Relaxed crystal structures

BiCu7O12 (Im-3), relaxed in r2SCAN:
{"group": "Im-3", "cell": {"a": 7.272}, "sites": [["Bi", "2a", 0, 0, 0], ["Cu", "6b", 0, 0.5, 0.5], ["Cu", "8c", 0.25, 0.25, 0.25], ["O", "24g", 0, 0.1716, 0.3122]]}

La6TaO12 (P-1), relaxed in PBE0:
{"group": "P-1", "cell": {"a": 6.722, "b": 6.797, "c": 6.905, "alpha": 98.52, "beta": 100.39, "gamma": 96.92}, "sites": [["La", "2i", 0.1514, 0.6149, 0.2832], ["La", "2i", 0.2954, 0.1351, 0.6016], ["La", "2i", 0.3939, 0.7078, 0.8602], ["Ta", "1a", 0, 0, 0], ["O", "2i", 0.0389, 0.7094, 0.9363], ["O", "2i", 0.0698, 0.9637, 0.2879], ["O", "2i", 0.1499, 0.4433, 0.5722], ["O", "2i", 0.2908, 0.0636, 0.9667], ["O", "2i", 0.4104, 0.8224, 0.5595], ["O", "2i", 0.4588, 0.5986, 0.1814]]}
